Relaxed structures: Fd-3m YIr2(100) on R-3m Sb(0001)

3 cells of YIr2(100) on 5 of Sb(0001), with [001] along [10-10]; the film is strained by −0.2% and −4.0% in the plane and +2.6% along its normal. The learned potential PET-MAD placed the film on the substrate, for up to three pairs of terminations. DFT then relaxed up to 6 Å on each side of the interface, with the rest of the substrate held and the rest of the film rigid, and the same atoms of each slab alone.

The interface (42 Ir, 40 Sb and 21 Y atoms), relaxed in r2SCAN+rVV10:
103
Lattice="0 7.4992 0 -10.8241 -3.7496 0 0 0 40.32" pbc="T T F"
Sb -8.659 0.005 6.53
Sb -4.329 0.005 6.53
Sb 0.001 0.005 6.53
Sb -6.494 3.755 6.53
Sb -2.164 3.755 6.53
Sb -8.656 -2.495 8.032
Sb -10.821 1.255 8.032
Sb -6.492 1.255 8.032
Sb -2.162 1.255 8.032
Sb -4.327 5.004 8.032
Sb -10.819 -1.246 10.351
Sb -6.49 -1.246 10.351
Sb -8.654 2.503 10.351
Sb -4.325 2.503 10.351
Sb -2.16 6.253 10.351
Sb -8.659 0 11.841
Sb -4.33 0 11.841
Sb 0 0 11.841
Sb -6.495 3.75 11.841
Sb -2.165 3.75 11.841
Sb -8.659 -2.5 14.103
Sb -6.495 1.25 14.103
Sb -2.165 1.25 14.103
Sb -4.33 4.999 14.103
Sb 0 4.999 14.103
Sb -10.809 -1.259 15.628
Sb -6.521 -1.276 15.646
Sb -8.661 2.497 15.551
Sb -2.162 6.248 15.644
Sb -4.367 2.51 15.672
Sb -6.759 3.975 17.975
Sb -9.739 3.73 18.236
Sb -4.582 -0.031 18.346
Sb -9.008 0.877 18.48
Sb -1.934 0.94 18.515
Sb -1.327 3.735 18.502
Sb -6.478 1.556 19.761
Sb -3.934 4.536 20.217
Sb -8.634 -2.029 20.468
Ir -3.14 -0.26 20.588
Sb -0.99 5.84 20.625
Ir -10.275 -0.047 20.652
Ir -6.504 3.992 20.714
Y -1.942 2.421 21.499
Y -9.052 2.585 21.54
Y -5.744 -0.888 21.634
Ir -6.513 1.763 22.556
Ir -2.885 5.36 22.565
Ir -10.118 -2.067 22.66
Ir -8.43 -0.118 22.704
Ir -4.764 3.585 22.731
Ir -1.188 -0.126 22.784
Y -3.811 0.78 23.586
Y -0.233 4.516 23.558
Y -7.409 4.565 23.611
Ir -6.46 -0.13 24.5
Ir -8.255 1.756 24.529
Ir -10.088 3.573 24.537
Ir -4.667 5.464 24.534
Ir -1.063 1.734 24.575
Ir -2.863 3.578 24.551
Y -9.191 -1.066 25.505
Y -5.571 2.658 25.528
Y -1.97 6.394 25.509
Ir -6.49 -2.018 26.436
Ir -10.065 1.696 26.441
Ir -4.663 -0.165 26.468
Ir -2.868 1.716 26.467
Ir -8.273 3.585 26.486
Ir -1.072 3.603 26.503
Y -7.364 0.795 27.429
Y -0.148 0.795 27.429
Y -3.756 4.545 27.429
Ir -8.266 -2.017 28.394
Ir -10.07 -0.142 28.392
Ir -2.854 -0.142 28.392
Ir -4.658 1.733 28.394
Ir -6.462 3.608 28.392
Ir -1.05 5.482 28.394
Y -5.581 -1.097 29.355
Y -9.189 2.653 29.355
Y -1.973 2.653 29.355
Ir -8.255 -0.149 30.33
Ir -1.039 -0.149 30.33
Ir -4.647 3.601 30.33
Ir -10.063 -1.986 30.366
Ir -6.455 1.763 30.366
Ir -2.847 5.513 30.366
Y -3.831 0.744 31.265
Y -7.439 4.494 31.265
Y -0.223 4.494 31.265
Ir -6.472 -0.175 32.218
Ir -8.346 1.695 32.191
Ir -1.13 1.695 32.191
Ir -10.08 3.574 32.218
Ir -2.864 3.574 32.218
Ir -4.738 5.445 32.191
Y -9.287 -1.155 33.267
Y -5.678 2.595 33.267
Y -2.07 6.344 33.267
Ir -6.717 -2.21 33.805
Ir -10.325 1.54 33.805
Ir -3.109 1.54 33.805

The strained slab of Fd-3m YIr2(100) alone (42 Ir and 21 Y atoms), relaxed in r2SCAN+rVV10:
63
Lattice="0 7.4992 0 -10.8241 -3.7496 0 0 0 25.92" pbc="T T F"
Ir -10.341 0.067 6.614
Ir -3.125 0.067 6.614
Ir -6.732 3.816 6.614
Y -5.726 -0.966 7.128
Y -9.334 2.783 7.128
Y -2.118 2.783 7.128
Ir -10.115 -1.958 8.196
Ir -8.375 -0.084 8.229
Ir -1.159 -0.084 8.229
Ir -6.507 1.792 8.196
Ir -4.767 3.665 8.229
Ir -2.899 5.542 8.196
Y -3.872 0.879 9.117
Y -7.48 4.629 9.117
Y -0.264 4.629 9.117
Ir -8.32 1.779 10.045
Ir -1.104 1.778 10.046
Ir -4.713 5.528 10.045
Ir -6.493 -0.131 10.051
Ir -10.101 3.618 10.051
Ir -2.885 3.619 10.051
Y -9.226 -1.026 11.036
Y -5.618 2.724 11.036
Y -2.01 6.474 11.036
Ir -6.501 -1.992 12.005
Ir -4.699 -0.112 12.01
Ir -10.109 1.758 12.005
Ir -2.893 1.758 12.005
Ir -8.306 3.638 12.01
Ir -1.091 3.638 12.01
Y -7.4 0.829 12.96
Y -0.184 0.829 12.96
Y -3.792 4.579 12.96
Ir -8.302 -1.983 13.925
Ir -10.106 -0.108 13.924
Ir -2.89 -0.108 13.924
Ir -4.694 1.766 13.925
Ir -6.498 3.642 13.924
Ir -1.086 5.516 13.925
Y -5.617 -1.063 14.886
Y -9.225 2.686 14.886
Y -2.009 2.686 14.886
Ir -10.099 -1.953 15.898
Ir -8.291 -0.115 15.861
Ir -1.075 -0.115 15.861
Ir -6.491 1.797 15.898
Ir -4.683 3.634 15.861
Ir -2.883 5.546 15.898
Y -3.866 0.778 16.796
Y -7.474 4.527 16.796
Y -0.258 4.527 16.796
Ir -6.508 -0.142 17.75
Ir -8.382 1.729 17.722
Ir -1.166 1.729 17.722
Ir -10.116 3.608 17.75
Ir -2.9 3.608 17.75
Ir -4.774 5.478 17.722
Y -9.322 -1.121 18.799
Y -5.714 2.628 18.799
Y -2.106 6.378 18.799
Ir -6.753 -2.176 19.337
Ir -10.361 1.574 19.337
Ir -3.145 1.574 19.337

The interface (42 Ir, 40 Sb and 21 Y atoms), relaxed in r2SCAN+rVV10:
103
Lattice="0 7.4992 0 -10.8241 -3.7496 0 0 0 40.32" pbc="T T F"
Sb -8.659 0.005 6.562
Sb -4.329 0.005 6.562
Sb 0.001 0.005 6.562
Sb -6.494 3.755 6.562
Sb -2.164 3.755 6.562
Sb -8.656 -2.495 8.063
Sb -10.821 1.255 8.063
Sb -6.492 1.255 8.063
Sb -2.162 1.255 8.063
Sb -4.327 5.004 8.063
Sb -10.819 -1.246 10.383
Sb -6.49 -1.246 10.383
Sb -8.654 2.503 10.383
Sb -4.325 2.503 10.383
Sb -2.16 6.253 10.383
Sb -8.659 0 11.873
Sb -4.33 0 11.873
Sb 0 0 11.873
Sb -6.495 3.75 11.873
Sb -2.165 3.75 11.873
Sb -8.659 -2.5 14.134
Sb -6.495 1.25 14.134
Sb -2.165 1.25 14.134
Sb -4.33 4.999 14.134
Sb 0 4.999 14.134
Sb -6.487 -1.277 15.598
Sb -8.661 2.489 15.655
Sb -4.302 2.493 15.657
Sb -2.175 6.234 15.657
Sb -10.767 -1.217 15.77
Sb -8.472 -0.04 17.675
Sb -2.212 3.878 17.788
Sb -0.116 0.004 17.869
Sb -5.242 -0.444 19.019
Sb -6.2 4.143 19.049
Sb -10.587 1.158 19.148
Sb -2.504 1.19 19.085
Sb -8.912 -2.396 19.362
Sb -3.012 4.787 20.564
Sb -6.977 1.26 20.686
Ir -3.8 -0.004 21.241
Ir -5.761 -1.8 21.346
Ir -7.564 3.813 21.424
Ir -9.441 1.956 21.522
Ir -2.309 2.104 21.526
Ir -0.493 4.002 21.509
Y -8.636 -0.916 22.135
Y -1.185 6.876 22.156
Y -4.891 2.977 22.265
Ir -5.857 0.259 23.066
Ir -0.433 2.087 23.323
Ir -9.457 3.98 23.259
Ir -4.057 5.842 23.343
Ir -7.648 2.093 23.434
Ir -2.241 4.025 23.359
Y -10.316 1.123 24.228
Y -3.122 1.087 24.207
Y -6.732 4.886 24.177
Ir -9.423 -1.679 25.213
Ir -7.592 0.111 25.151
Ir -0.408 0.167 25.209
Ir -5.745 2.012 25.187
Ir -4.068 3.945 25.217
Ir -2.206 5.836 25.228
Y -4.92 -0.761 26.14
Y -8.506 3 26.148
Y -1.317 2.993 26.151
Ir -7.607 -1.7 27.136
Ir -9.411 0.174 27.138
Ir -2.195 0.174 27.138
Ir -3.999 2.049 27.136
Ir -5.803 3.923 27.138
Ir -0.391 5.799 27.136
Y -10.313 -2.638 28.102
Y -6.705 1.111 28.102
Y -3.097 4.861 28.102
Ir -5.784 -1.706 29.073
Ir -4.013 0.181 29.077
Ir -9.392 2.044 29.073
Ir -2.176 2.044 29.073
Ir -7.622 3.93 29.077
Ir -0.405 3.93 29.077
Y -8.507 -0.765 29.972
Y -4.899 2.984 29.972
Y -1.291 6.734 29.972
Ir -5.835 0.149 31.031
Ir -7.569 2.072 31.026
Ir -0.353 2.072 31.026
Ir -9.443 3.898 31.031
Ir -2.227 3.898 31.031
Ir -3.961 5.822 31.026
Y -10.308 1.111 31.811
Y -3.092 1.111 31.811
Y -6.7 4.861 31.811
Ir -9.316 -1.694 32.915
Ir -7.697 0.165 32.919
Ir -0.481 0.165 32.919
Ir -5.708 2.056 32.915
Ir -4.089 3.915 32.919
Ir -2.1 5.805 32.915
Y -4.896 -0.766 33.786
Y -8.504 2.984 33.786
Y -1.288 2.984 33.786

The strained slab of Fd-3m YIr2(100) alone (42 Ir and 21 Y atoms), relaxed in r2SCAN+rVV10:
63
Lattice="0 7.4992 0 -10.8241 -3.7496 0 0 0 25.6" pbc="T T F"
Ir -5.809 -1.689 6.671
Ir -3.944 0.185 6.668
Ir -9.416 2.061 6.671
Ir -2.2 2.061 6.671
Ir -7.552 3.934 6.668
Ir -0.336 3.934 6.668
Y -8.485 -0.752 7.274
Y -4.877 2.997 7.274
Y -1.268 6.747 7.274
Ir -5.782 0.205 8.495
Ir -7.58 2.033 8.491
Ir -0.364 2.033 8.491
Ir -9.39 3.954 8.495
Ir -2.174 3.954 8.495
Ir -3.972 5.783 8.491
Y -10.29 1.121 9.344
Y -3.074 1.121 9.344
Y -6.682 4.87 9.344
Ir -9.365 -1.657 10.341
Ir -7.606 0.152 10.343
Ir -0.39 0.152 10.343
Ir -5.757 2.092 10.341
Ir -3.998 3.902 10.343
Ir -2.149 5.842 10.341
Y -4.878 -0.754 11.303
Y -8.486 2.996 11.303
Y -1.27 2.996 11.303
Ir -7.585 -1.691 12.303
Ir -9.389 0.183 12.304
Ir -2.173 0.183 12.304
Ir -3.977 2.058 12.303
Ir -5.781 3.933 12.304
Ir -0.369 5.808 12.303
Y -10.291 -2.629 13.268
Y -6.683 1.121 13.268
Y -3.075 4.87 13.268
Ir -5.762 -1.697 14.239
Ir -3.991 0.19 14.243
Ir -9.37 2.053 14.239
Ir -2.154 2.053 14.239
Ir -7.599 3.94 14.243
Ir -0.383 3.94 14.243
Y -8.485 -0.756 15.138
Y -4.877 2.993 15.138
Y -1.269 6.743 15.138
Ir -5.813 0.158 16.197
Ir -7.546 2.082 16.192
Ir -0.33 2.082 16.192
Ir -9.421 3.908 16.197
Ir -2.205 3.908 16.197
Ir -3.938 5.831 16.192
Y -10.286 1.12 16.977
Y -3.07 1.12 16.977
Y -6.678 4.87 16.977
Ir -9.294 -1.685 18.082
Ir -7.675 0.174 18.085
Ir -0.459 0.174 18.085
Ir -5.686 2.065 18.082
Ir -4.067 3.924 18.085
Ir -2.078 5.814 18.082
Y -4.873 -0.757 18.952
Y -8.481 2.993 18.952
Y -1.265 2.993 18.952

The interface (42 Ir, 40 Sb and 21 Y atoms), relaxed in r2SCAN+rVV10:
103
Lattice="0 7.4992 0 -10.8241 -3.7496 0 0 0 40.32" pbc="T T F"
Sb -8.659 0.005 6.813
Sb -4.329 0.005 6.813
Sb 0.001 0.005 6.813
Sb -6.494 3.755 6.813
Sb -2.164 3.755 6.813
Sb -8.656 -2.495 8.315
Sb -10.821 1.255 8.315
Sb -6.492 1.255 8.315
Sb -2.162 1.255 8.315
Sb -4.327 5.004 8.315
Sb -10.819 -1.246 10.634
Sb -6.49 -1.246 10.634
Sb -8.654 2.503 10.634
Sb -4.325 2.503 10.634
Sb -2.16 6.253 10.634
Sb -8.659 0 12.124
Sb -4.33 0 12.124
Sb 0 0 12.124
Sb -6.495 3.75 12.124
Sb -2.165 3.75 12.124
Sb -8.659 -2.5 14.386
Sb -6.495 1.25 14.386
Sb -2.165 1.25 14.386
Sb -4.33 4.999 14.386
Sb 0 4.999 14.386
Sb -0.02 2.496 15.841
Sb -8.616 2.532 15.88
Sb -6.435 -1.266 15.971
Sb -4.33 2.444 16.034
Sb -2.137 6.235 15.979
Sb -10.702 -3.572 17.877
Sb -4.339 -0.131 18.048
Sb -6.542 3.591 18.074
Sb -1.974 3.663 18.134
Sb -9.659 0.49 18.194
Sb -6.736 0.922 19.392
Sb -8.865 -1.746 19.674
Sb -4.202 4.374 19.853
Sb -1.542 1.132 19.999
Sb -9.896 2.659 20.306
Y -0.547 3.897 21.013
Y -4.038 -0.066 21.113
Y -7.183 3.729 21.163
Ir -10.275 -2.531 21.831
Ir -6.599 0.979 22.041
Ir -8.231 -0.879 22.181
Ir -4.618 2.834 22.182
Ir -3.091 4.837 22.191
Ir -1.105 6.615 22.162
Y -2.067 1.869 23.14
Y -9.284 1.882 23.169
Y -5.703 -1.852 23.304
Ir -8.471 -2.84 23.932
Ir -10.178 -0.884 23.96
Ir -2.942 -0.855 24.029
Ir -4.838 0.909 23.983
Ir -6.575 2.818 23.99
Ir -1.226 4.677 23.984
Y -0.275 0.026 24.982
Y -3.878 3.741 25.041
Y -7.527 0.02 25.056
Ir -10.231 0.948 25.93
Ir -8.402 2.826 25.932
Ir -1.169 2.813 25.929
Ir -6.64 4.704 25.924
Ir -4.787 -0.922 25.965
Ir -3.034 0.971 25.957
Y -9.319 -1.859 26.897
Y -5.711 1.89 26.897
Y -2.103 5.64 26.897
Ir -6.614 -0.922 27.862
Ir -8.418 0.953 27.861
Ir -1.202 0.953 27.861
Ir -10.222 2.828 27.862
Ir -3.006 2.828 27.862
Ir -4.81 4.703 27.861
Y -3.905 0.017 28.848
Y -7.513 3.767 28.848
Y -0.297 3.767 28.848
Ir -10.227 -2.816 29.802
Ir -8.4 -0.897 29.814
Ir -6.619 0.934 29.802
Ir -4.792 2.852 29.814
Ir -3.011 4.684 29.802
Ir -1.184 6.602 29.814
Y -5.705 -1.857 30.816
Y -9.313 1.893 30.816
Y -2.097 1.893 30.816
Ir -8.42 -2.77 31.693
Ir -10.209 -0.954 31.702
Ir -2.993 -0.954 31.702
Ir -4.812 0.98 31.693
Ir -6.601 2.795 31.702
Ir -1.204 4.729 31.693
Y -7.51 0.02 32.909
Y -0.294 0.02 32.909
Y -3.902 3.769 32.909
Ir -4.827 -0.935 33.519
Ir -10.194 0.968 33.502
Ir -2.978 0.968 33.502
Ir -8.435 2.815 33.519
Ir -1.219 2.815 33.519
Ir -6.586 4.718 33.502

The strained slab of Fd-3m YIr2(100) alone (42 Ir and 21 Y atoms), relaxed in r2SCAN+rVV10:
63
Lattice="0 7.4992 0 -10.8241 -3.7496 0 0 0 25.6" pbc="T T F"
Y -3.896 -0.016 6.664
Y -7.504 3.734 6.664
Y -0.288 3.734 6.664
Ir -10.311 -2.822 7.552
Ir -8.311 -0.954 7.552
Ir -6.703 0.928 7.552
Ir -4.703 2.796 7.552
Ir -3.095 4.677 7.552
Ir -1.095 6.545 7.552
Y -5.702 -1.888 8.635
Y -9.31 1.862 8.635
Y -2.094 1.862 8.635
Ir -8.446 -2.853 9.406
Ir -10.174 -0.926 9.409
Ir -2.958 -0.926 9.409
Ir -4.838 0.897 9.406
Ir -6.566 2.824 9.409
Ir -1.23 4.646 9.406
Y -7.506 -0.013 10.453
Y -0.29 -0.013 10.453
Y -3.898 3.736 10.453
Ir -4.779 -0.96 11.37
Ir -10.233 0.935 11.368
Ir -3.017 0.935 11.368
Ir -8.387 2.79 11.37
Ir -1.171 2.79 11.37
Ir -6.625 4.684 11.368
Y -9.31 -1.888 12.329
Y -5.702 1.862 12.329
Y -2.094 5.612 12.329
Ir -6.604 -0.95 13.294
Ir -8.408 0.925 13.293
Ir -1.192 0.925 13.293
Ir -10.212 2.799 13.294
Ir -2.996 2.799 13.294
Ir -4.8 4.674 13.293
Y -3.895 -0.011 14.28
Y -7.503 3.738 14.28
Y -0.287 3.738 14.28
Ir -10.218 -2.844 15.235
Ir -8.391 -0.926 15.247
Ir -6.61 0.906 15.235
Ir -4.783 2.824 15.247
Ir -3.002 4.655 15.235
Ir -1.175 6.574 15.247
Y -5.696 -1.885 16.248
Y -9.304 1.865 16.248
Y -2.087 1.865 16.248
Ir -8.41 -2.798 17.125
Ir -10.2 -0.983 17.134
Ir -2.983 -0.983 17.134
Ir -4.802 0.951 17.125
Ir -6.592 2.767 17.134
Ir -1.194 4.701 17.125
Y -7.501 -0.009 18.342
Y -0.285 -0.009 18.342
Y -3.893 3.741 18.342
Ir -10.184 0.94 18.934
Ir -2.968 0.94 18.934
Ir -6.576 4.689 18.934
Ir -4.818 -0.963 18.951
Ir -8.426 2.786 18.951
Ir -1.21 2.786 18.951
